Relaxed structures from a DFT study of MgO (Fm-3m); in shear on (111) along [1-10]

They can include metastable forms, forms that only their symmetry keeps from distorting, and reference structures, such as a clean host or a free molecule. Many lattices were held, and may come from another functional.

The crystal (MgO), relaxed in r2SCAN with its shear strain held at 1.4% and its other strains free:
{"group": "P-1", "cell": {"a": 2.951, "b": 2.964, "c": 2.967, "alpha": 119.91, "beta": 119.46, "gamma": 90.36}, "sites": [["Mg", "1a", 0, 0, 0], ["O", "1e", 0.5, 0.5, 0]]}

The crystal (MgO), relaxed in r2SCAN with its shear strain held at 3.5% and its other strains free:
{"group": "P-1", "cell": {"a": 2.929, "b": 2.96, "c": 2.968, "alpha": 119.78, "beta": 118.64, "gamma": 90.87}, "sites": [["Mg", "1a", 0, 0, 0], ["O", "1e", 0.5, 0.5, 0]]}

The crystal (MgO), relaxed in r2SCAN with its shear strain held at 7% and its other strains free:
{"group": "P-1", "cell": {"a": 2.897, "b": 2.953, "c": 2.974, "alpha": 119.59, "beta": 117.26, "gamma": 91.6}, "sites": [["Mg", "1a", 0, 0, 0], ["O", "1e", 0.5, 0.5, 0]]}

The crystal (MgO), relaxed in r2SCAN with its shear strain held at 10.5% and its other strains free:
{"group": "P-1", "cell": {"a": 2.87, "b": 2.946, "c": 2.983, "alpha": 119.41, "beta": 115.87, "gamma": 92.21}, "sites": [["Mg", "1a", 0, 0, 0], ["O", "1e", 0.5, 0.5, 0]]}

The crystal (MgO), relaxed in r2SCAN with its shear strain held at 14% and its other strains free:
{"group": "P-1", "cell": {"a": 2.849, "b": 2.94, "c": 2.996, "alpha": 119.26, "beta": 114.46, "gamma": 92.7}, "sites": [["Mg", "1a", 0, 0, 0], ["O", "1e", 0.5, 0.5, 0]]}

The crystal (MgO), relaxed in r2SCAN with its shear strain held at 17.5% and its other strains free:
{"group": "P-1", "cell": {"a": 2.83, "b": 2.933, "c": 3.012, "alpha": 119.09, "beta": 113.07, "gamma": 93.07}, "sites": [["Mg", "1a", 0, 0, 0], ["O", "1e", 0.5, 0.5, 0]]}

The crystal (MgO), relaxed in r2SCAN with its shear strain held at 21% and its other strains free:
{"group": "P-1", "cell": {"a": 2.816, "b": 2.925, "c": 3.029, "alpha": 61.2, "beta": 64.8, "gamma": 86.71}, "sites": [["Mg", "1a", 0, 0, 0], ["O", "1e", 0.5, 0.5, 0]]}

The crystal (MgO), relaxed in r2SCAN with its shear strain held at 24.5% and its other strains free:
{"group": "P-1", "cell": {"a": 2.804, "b": 2.917, "c": 3.047, "alpha": 61.59, "beta": 66.03, "gamma": 86.59}, "sites": [["Mg", "1a", 0, 0, 0], ["O", "1e", 0.5, 0.5, 0]]}

The crystal (MgO), relaxed in r2SCAN with its shear strain held at 28% and its other strains free:
{"group": "P-1", "cell": {"a": 2.795, "b": 2.909, "c": 3.068, "alpha": 62.01, "beta": 67.37, "gamma": 86.6}, "sites": [["Mg", "1a", 0, 0, 0], ["O", "1e", 0.5, 0.5, 0]]}

The crystal (MgO), relaxed in r2SCAN with its shear strain held at 31.5% and its other strains free:
{"group": "P-1", "cell": {"a": 2.788, "b": 2.9, "c": 3.092, "alpha": 62.45, "beta": 68.77, "gamma": 86.69}, "sites": [["Mg", "1a", 0, 0, 0], ["O", "1e", 0.5, 0.5, 0]]}

The crystal (MgO), relaxed in r2SCAN with its shear strain held at 26.18% and its other strains free:
{"group": "P-1", "cell": {"a": 2.799, "b": 2.913, "c": 3.057, "alpha": 61.78, "beta": 66.67, "gamma": 86.58}, "sites": [["Mg", "1a", 0, 0, 0], ["O", "1e", 0.5, 0.5, 0]]}

The crystal (MgO), relaxed in PBEsol with its shear strain held at 1.4% and its other strains free:
{"group": "P-1", "cell": {"a": 2.962, "b": 2.975, "c": 2.978, "alpha": 119.92, "beta": 119.46, "gamma": 90.35}, "sites": [["Mg", "1a", 0, 0, 0], ["O", "1e", 0.5, 0.5, 0]]}

The crystal (MgO), relaxed in PBEsol with its shear strain held at 3.5% and its other strains free:
{"group": "P-1", "cell": {"a": 2.94, "b": 2.971, "c": 2.979, "alpha": 119.78, "beta": 118.64, "gamma": 90.86}, "sites": [["Mg", "1a", 0, 0, 0], ["O", "1e", 0.5, 0.5, 0]]}

The crystal (MgO), relaxed in PBEsol with its shear strain held at 7% and its other strains free:
{"group": "P-1", "cell": {"a": 2.908, "b": 2.964, "c": 2.985, "alpha": 119.61, "beta": 117.25, "gamma": 91.58}, "sites": [["Mg", "1a", 0, 0, 0], ["O", "1e", 0.5, 0.5, 0]]}

The crystal (MgO), relaxed in PBEsol with its shear strain held at 10.5% and its other strains free:
{"group": "P-1", "cell": {"a": 2.881, "b": 2.958, "c": 2.993, "alpha": 119.43, "beta": 115.84, "gamma": 92.23}, "sites": [["Mg", "1a", 0, 0, 0], ["O", "1e", 0.5, 0.5, 0]]}

The crystal (MgO), relaxed in PBEsol with its shear strain held at 14% and its other strains free:
{"group": "P-1", "cell": {"a": 2.859, "b": 2.951, "c": 3.006, "alpha": 119.27, "beta": 114.43, "gamma": 92.72}, "sites": [["Mg", "1a", 0, 0, 0], ["O", "1e", 0.5, 0.5, 0]]}

The crystal (MgO), relaxed in PBEsol with its shear strain held at 17.5% and its other strains free:
{"group": "P-1", "cell": {"a": 2.84, "b": 2.945, "c": 3.021, "alpha": 119.13, "beta": 113.03, "gamma": 93.08}, "sites": [["Mg", "1a", 0, 0, 0], ["O", "1e", 0.5, 0.5, 0]]}

The crystal (MgO), relaxed in PBEsol with its shear strain held at 21% and its other strains free:
{"group": "P-1", "cell": {"a": 2.826, "b": 2.937, "c": 3.036, "alpha": 61.15, "beta": 64.82, "gamma": 86.67}, "sites": [["Mg", "1a", 0, 0, 0], ["O", "1e", 0.5, 0.5, 0]]}

The crystal (MgO), relaxed in PBEsol with its shear strain held at 24.5% and its other strains free:
{"group": "P-1", "cell": {"a": 2.814, "b": 2.93, "c": 3.052, "alpha": 61.52, "beta": 66.08, "gamma": 86.54}, "sites": [["Mg", "1a", 0, 0, 0], ["O", "1e", 0.5, 0.5, 0]]}

The crystal (MgO), relaxed in PBEsol with its shear strain held at 31.5% and its other strains free:
{"group": "P-1", "cell": {"a": 2.798, "b": 2.915, "c": 3.092, "alpha": 62.3, "beta": 68.89, "gamma": 86.62}, "sites": [["Mg", "1a", 0, 0, 0], ["O", "1e", 0.5, 0.5, 0]]}

The crystal (MgO), relaxed in PBEsol with its shear strain held at 28% and its other strains free:
{"group": "P-1", "cell": {"a": 2.804, "b": 2.923, "c": 3.071, "alpha": 61.89, "beta": 67.45, "gamma": 86.53}, "sites": [["Mg", "1a", 0, 0, 0], ["O", "1e", 0.5, 0.5, 0]]}

The crystal (MgO), relaxed in RPBE with its shear strain held at 1.4% and its other strains free:
{"group": "P-1", "cell": {"a": 3.018, "b": 3.03, "c": 3.034, "alpha": 119.87, "beta": 119.47, "gamma": 90.37}, "sites": [["Mg", "1a", 0, 0, 0], ["O", "1e", 0.5, 0.5, 0]]}

The crystal (MgO), relaxed in RPBE with its shear strain held at 3.5% and its other strains free:
{"group": "P-1", "cell": {"a": 2.997, "b": 3.023, "c": 3.036, "alpha": 119.67, "beta": 118.69, "gamma": 90.89}, "sites": [["Mg", "1a", 0, 0, 0], ["O", "1e", 0.5, 0.5, 0]]}

The crystal (MgO), relaxed in RPBE with its shear strain held at 7% and its other strains free:
{"group": "P-1", "cell": {"a": 2.965, "b": 3.013, "c": 3.044, "alpha": 119.38, "beta": 117.37, "gamma": 91.63}, "sites": [["Mg", "1a", 0, 0, 0], ["O", "1e", 0.5, 0.5, 0]]}

The crystal (MgO), relaxed in RPBE with its shear strain held at 10.5% and its other strains free:
{"group": "P-1", "cell": {"a": 2.937, "b": 3.004, "c": 3.056, "alpha": 119.12, "beta": 116.05, "gamma": 92.23}, "sites": [["Mg", "1a", 0, 0, 0], ["O", "1e", 0.5, 0.5, 0]]}

The crystal (MgO), relaxed in RPBE with its shear strain held at 14% and its other strains free:
{"group": "P-1", "cell": {"a": 2.915, "b": 2.994, "c": 3.073, "alpha": 118.87, "beta": 114.75, "gamma": 92.68}, "sites": [["Mg", "1a", 0, 0, 0], ["O", "1e", 0.5, 0.5, 0]]}

The crystal (MgO), relaxed in RPBE with its shear strain held at 17.5% and its other strains free:
{"group": "P-1", "cell": {"a": 2.896, "b": 2.984, "c": 3.095, "alpha": 118.62, "beta": 113.48, "gamma": 92.99}, "sites": [["Mg", "1a", 0, 0, 0], ["O", "1e", 0.5, 0.5, 0]]}

The crystal (MgO), relaxed in RPBE with its shear strain held at 21% and its other strains free:
{"group": "P-1", "cell": {"a": 2.881, "b": 2.973, "c": 3.122, "alpha": 118.36, "beta": 112.24, "gamma": 93.17}, "sites": [["Mg", "1a", 0, 0, 0], ["O", "1e", 0.5, 0.5, 0]]}

The crystal (MgO), relaxed in RPBE with its shear strain held at 28% and its other strains free:
{"group": "P-1", "cell": {"a": 2.86, "b": 2.952, "c": 3.179, "alpha": 62.52, "beta": 66.91, "gamma": 86.84}, "sites": [["Mg", "1a", 0, 0, 0], ["O", "1e", 0.5, 0.5, 0]]}

The crystal (MgO), relaxed in RPBE with its shear strain held at 31.5% and its other strains free:
{"group": "P-1", "cell": {"a": 2.853, "b": 2.942, "c": 3.212, "alpha": 63.06, "beta": 68.18, "gamma": 86.99}, "sites": [["Mg", "1a", 0, 0, 0], ["O", "1e", 0.5, 0.5, 0]]}

The crystal (MgO), relaxed in RPBE with its shear strain held at 24.5% and its other strains free:
{"group": "P-1", "cell": {"a": 2.869, "b": 2.963, "c": 3.151, "alpha": 62.0, "beta": 65.66, "gamma": 86.78}, "sites": [["Mg", "1a", 0, 0, 0], ["O", "1e", 0.5, 0.5, 0]]}
